Relaxed crystal structures

RbSrCl3 (Pm-3m), relaxed in r2SCAN:
{"group": "Pm-3m", "cell": {"a": 5.647}, "sites": [["Rb", "1a", 0, 0, 0], ["Sr", "1b", 0.5, 0.5, 0.5], ["Cl", "3c", 0, 0.5, 0.5]]}

CsSrBr3 (Pm-3m), relaxed in r2SCAN:
{"group": "Pm-3m", "cell": {"a": 5.965}, "sites": [["Cs", "1a", 0, 0, 0], ["Sr", "1b", 0.5, 0.5, 0.5], ["Br", "3c", 0, 0.5, 0.5]]}
